Relaxed structures: In0.5Ga0.5As/In0.75Ga0.25P on In0.375Ga0.625As(001)

Each layer is strained to the substrate's lattice, and an alloy is one quasirandom cell.

Bulk In0.75Ga0.25P, strained in its (001) plane (4 Ga, 12 In and 16 P atoms), relaxed in r2SCAN+rVV10:
32
Lattice="8.2222 0 0 0 8.2222 0 0 0 11.4545" pbc="T T T"
In 4.129 0.019 0.691
In 8.203 0.023 0.678
Ga 4.133 4.093 0.693
In 8.206 4.091 0.679
P 2.064 0.007 2.144
P 2.169 4.097 2.054
P 6.058 4.11 2.085
P 6.16 -0.001 2.175
In 2.117 2.074 3.6
In 6.108 2.076 3.608
In 2.121 6.143 3.607
In 6.114 6.145 3.613
P 0.002 2.066 4.983
P 8.219 6.157 5.014
P 4.112 2.055 5.185
P 4.13 6.166 5.214
Ga 4.125 0.02 6.489
In 8.2 0.019 6.473
Ga 4.127 4.091 6.481
In 8.201 4.094 6.469
P 2.161 0.001 7.819
P 2.154 4.11 7.787
P 6.052 0.1 7.904
P 6.065 4.014 7.874
In 2.104 2.074 9.283
Ga 6.103 2.077 9.278
In 2.115 6.148 9.28
In 6.112 6.15 9.278
P 8.115 2.058 10.59
P 4.206 2.155 10.739
P 0.002 6.168 10.678
P 4.115 6.065 10.827

A superlattice of the two layers (24 As, 17 Ga, 31 In and 24 P atoms), relaxed in r2SCAN:
96
Lattice="8.2222 0 0 0 8.2222 0 0 0 34.9436" pbc="T T T"
Ga 4.122 4.131 0.729
Ga 8.207 4.136 0.719
Ga 4.126 8.196 0.738
In 8.205 8.205 0.732
As 2.052 4.115 2.054
As 6.164 4.191 2.123
As 2.162 0.003 2.165
As 6.058 8.132 2.236
Ga 6.125 6.124 3.643
In 2.101 2.098 3.692
In 6.132 2.088 3.686
In 2.089 6.132 3.688
As 8.102 6.163 5.077
As 0.004 2.05 5.212
As 4.227 6.062 5.198
As 4.119 2.166 5.333
Ga 4.158 4.156 6.738
In 8.186 4.151 6.728
In 4.151 8.185 6.734
In 8.176 8.174 6.733
As 2.162 4.219 8.152
As 6.068 4.117 8.271
As 2.053 8.111 8.265
As 6.163 0.005 8.384
In 2.089 2.087 9.677
Ga 6.128 2.094 9.698
Ga 2.096 6.128 9.673
Ga 6.137 6.138 9.685
As 0.004 6.068 10.994
As 8.117 2.159 11.105
As 4.117 6.164 11.104
As 4.214 2.051 11.215
Ga 4.144 4.144 12.525
Ga 8.182 4.153 12.507
Ga 4.153 8.181 12.541
In 8.187 8.187 12.532
As 2.048 4.119 13.814
As 2.163 0 13.937
As 6.167 4.219 13.945
As 6.063 8.108 14.068
In 2.096 2.103 15.458
In 6.137 2.092 15.475
In 2.086 6.126 15.469
Ga 6.126 6.119 15.501
As 8.13 6.161 16.906
As 0.012 2.054 16.997
As 4.193 6.045 17.01
As 4.11 2.175 17.099
Ga 4.126 4.133 18.549
In 8.214 4.135 18.545
In 4.122 8.198 18.496
In 8.211 8.193 18.54
P 2.172 4.146 19.915
P 6.056 4.12 19.931
P 2.079 8.189 19.986
P 6.144 8.213 20.002
In 2.122 2.071 21.406
In 6.104 2.072 21.434
In 6.107 6.15 21.462
In 2.125 6.15 21.494
P 0.007 2.066 22.798
P 8.209 6.16 22.864
P 4.107 2.056 23.009
P 4.139 6.168 23.072
Ga 4.125 0.027 24.325
In 8.199 0.028 24.302
Ga 4.127 4.087 24.317
In 8.2 4.087 24.299
P 2.16 0.003 25.644
P 2.153 4.108 25.618
P 6.053 0.103 25.731
P 6.064 4.011 25.705
In 2.107 2.071 27.107
Ga 6.103 2.074 27.101
In 2.117 6.151 27.103
In 6.11 6.154 27.103
P 8.115 2.055 28.397
P 0.003 6.172 28.495
P 4.208 2.145 28.559
P 4.113 6.075 28.658
In 8.203 0.03 29.942
In 8.206 4.086 29.93
In 4.129 0.025 29.992
Ga 4.132 4.087 29.953
P 2.164 4.072 31.298
P 6.062 4.101 31.328
P 2.042 0.031 31.429
P 6.181 0.008 31.462
In 2.09 6.123 32.816
In 2.092 2.095 32.904
In 6.137 2.097 32.882
In 6.137 6.124 32.855
P 8.21 2.17 34.336
P 0.01 6.054 34.279
P 4.132 2.054 34.437
P 4.104 6.163 34.38
